Relaxed surfaces of GaSbGe2 (I-42d)

Miller indices refer to the conventional cell with roughly a = 5.9 Å, c = 11.8 Å. A slab's termination, or an adsorbate's site, needn't be the most stable one. Unless it was free, the lattice is the bulk crystal's, which may come from another functional.

A (112) slab (6 Ga, 12 Ge and 6 Sb atoms), relaxed in r2SCAN+rVV10 with the first 8 atoms held:
24
Lattice="7.2362 0 0 0 8.3364 0 0 0 22.0469" pbc="T T F"
Ge 4.914 4.045 10.547
Ge 1.296 6.375 10.547
Ge 4.773 0.123 10.749
Ge 1.155 1.961 10.749
Ga 2.434 0 11.5
Ga 6.052 2.084 11.5
Sb 2.434 4.168 11.5
Sb 6.052 6.252 11.5
Ge 0.193 0.026 6.805
Ge 3.811 2.058 6.805
Ge 0.139 4.347 7.858
Ge 3.758 6.073 7.858
Ga 4.959 3.93 8.018
Ga 1.341 6.491 8.018
Sb 5.056 0.026 8.097
Sb 1.438 2.058 8.097
Ge 2.398 0.061 13.976
Ge 6.016 2.023 13.976
Ge 2.459 4.173 14.188
Ge 6.077 6.248 14.188
Ga 0.004 4.09 14.392
Ga 3.622 6.331 14.392
Sb 0.055 0.04 15.228
Sb 3.673 2.044 15.228

A (001) slab (12 Ga, 24 Ge and 12 Sb atoms), relaxed in r2SCAN+rVV10 with the first 24 atoms held:
48
Lattice="8.3364 0 0 0 8.3364 0 0 0 30.5465" pbc="T T F"
Ge 4.045 1.961 11.576
Ge 0.123 2.207 11.576
Ge 8.213 6.129 11.576
Ge 4.291 6.375 11.576
Sb 0 0 13.055
Ga 4.168 0 13.055
Ga 0 4.168 13.055
Sb 4.168 4.168 13.055
Ge 6.129 0.123 14.534
Ge 6.375 4.045 14.534
Ge 1.961 4.291 14.534
Ge 2.207 8.213 14.534
Sb 2.084 2.084 16.013
Ga 6.252 2.084 16.013
Ga 2.084 6.252 16.013
Sb 6.252 6.252 16.013
Ge 8.213 1.961 17.491
Ge 4.291 2.207 17.491
Ge 4.045 6.129 17.491
Ge 0.123 6.375 17.491
Ga 0 0 18.97
Sb 4.168 0 18.97
Sb 0 4.168 18.97
Ga 4.168 4.168 18.97
Sb 4.199 0.606 6.944
Sb 8.302 3.562 6.945
Ga 8.32 0.952 7.705
Ga 4.183 3.217 7.704
Ge 2.134 0.186 8.576
Ge 2.033 3.984 8.573
Ge 6.275 4.207 8.566
Ge 6.228 8.297 8.564
Sb 2.084 6.252 10.004
Ga 6.252 6.252 10.032
Ga 2.084 2.086 10.149
Sb 6.252 2.083 10.184
Ge 2.224 3.969 20.44
Ge 6.392 8.143 20.44
Ge 1.946 0.085 20.524
Ge 6.114 4.25 20.525
Sb 5.961 1.958 21.913
Sb 1.794 6.125 21.908
Ga 1.518 2.245 22.077
Ga 5.686 6.414 22.072
Ge 3.49 0.956 22.747
Ge 7.659 5.127 22.744
Ge 7.952 2.735 23.645
Ge 3.784 6.898 23.642

A (114) slab (10 Ga, 20 Ge and 10 Sb atoms), relaxed in r2SCAN+rVV10 with the first 16 atoms held:
40
Lattice="8.3364 0 0 4.1682 10.2217 0 0 0 25.2767" pbc="T T F"
Sb 2.084 3.411 10.829
Ga 6.252 3.411 10.829
Ge 10.297 6.067 10.758
Ge 6.375 5.866 10.901
Sb 4.168 6.822 12.035
Ga 8.336 6.822 12.035
Ge 4.291 9.478 11.964
Ge 8.213 9.277 12.107
Ga 2.084 0.012 13.241
Sb 6.252 0.012 13.241
Ge 6.129 2.668 13.17
Ge 2.207 2.467 13.313
Ga 4.168 3.423 14.447
Sb 8.336 3.423 14.447
Ge 8.459 6.079 14.376
Ge 4.045 5.878 14.519
Ge 4.119 6.12 6.741
Sb 8.962 3.414 7.181
Ga 3.262 3.999 7.655
Ge 8.59 5.886 7.877
Ge 6.281 9.481 7.948
Sb 6.15 6.793 8.414
Ga 10.732 6.934 8.385
Ge 10.717 9.288 9.009
Ga 0.34 0.096 9.532
Ge 4.287 2.66 9.504
Ge 8.25 2.531 9.632
Sb 8.307 10.202 9.588
Ge 6.338 9.478 15.599
Sb 6.292 6.816 15.711
Ga 10.459 6.922 15.659
Ge 10.359 9.359 15.77
Ga 8.361 0.09 16.328
Ge 4.128 2.719 16.8
Ge 8.217 2.429 16.959
Sb 4.143 0.054 17.218
Ge 9.336 5.685 17.421
Ga 6.227 3.78 17.548
Ge 6.96 6.052 18.228
Sb 1.983 3.397 18.27

A (111) slab (12 Ga, 24 Ge and 12 Sb atoms), relaxed in r2SCAN+rVV10 with the first 19 atoms held:
48
Lattice="8.3364 0 0 -4.1682 12.543 0 0 0 25.6986" pbc="T T F"
Ga 0 6.964 10.696
Sb 4.168 6.964 10.696
Ge 4.291 2.128 11.071
Ge -0.123 2.046 11.304
Sb 2.084 3.482 11.679
Ga 6.252 3.482 11.679
Ge -2.207 11.189 12.054
Ge 2.207 11.107 12.286
Ga 0 0 12.662
Sb 4.168 0 12.662
Ge 0.123 7.707 13.037
Ge 4.045 7.625 13.269
Sb -2.084 9.061 13.644
Ga 2.084 9.061 13.644
Ge 6.129 4.225 14.02
Ge 2.207 4.143 14.252
Sb 0 5.579 14.627
Ga 4.168 5.579 14.627
Ge 0.123 0.743 15.003
Ge -0.094 3.475 6.799
Sb 6.257 5.203 7.605
Ge 2.199 12.434 7.793
Ge 4.22 3.578 7.887
Ga 1.905 4.344 7.969
Ga 4.487 1.277 8.673
Sb 0.048 1.51 8.698
Ge 2.304 0.123 8.803
Ge 4.167 8.899 8.789
Ga -2.312 10.39 9.632
Ge -0.145 9.216 9.744
Sb 2.171 10.498 9.69
Ge 1.975 5.617 10.107
Ge 6.348 5.487 10.267
Ge 4.116 0.717 15.247
Ga 2.1 2.064 15.625
Sb 6.325 2.175 15.69
Ge 2.165 9.713 16.031
Ga 0.093 10.965 16.124
Ge -2.123 9.865 16.221
Sb 4.112 11.358 16.863
Ge 4.041 6.231 17.007
Ga -2.219 7.538 17.05
Ge -0.051 6.368 17.181
Ge 2.132 3.275 17.73
Sb 2.085 7.801 17.892
Ga -0.168 4.034 18.037
Ge 6.238 2.493 18.387
Sb 4.247 4.305 18.871
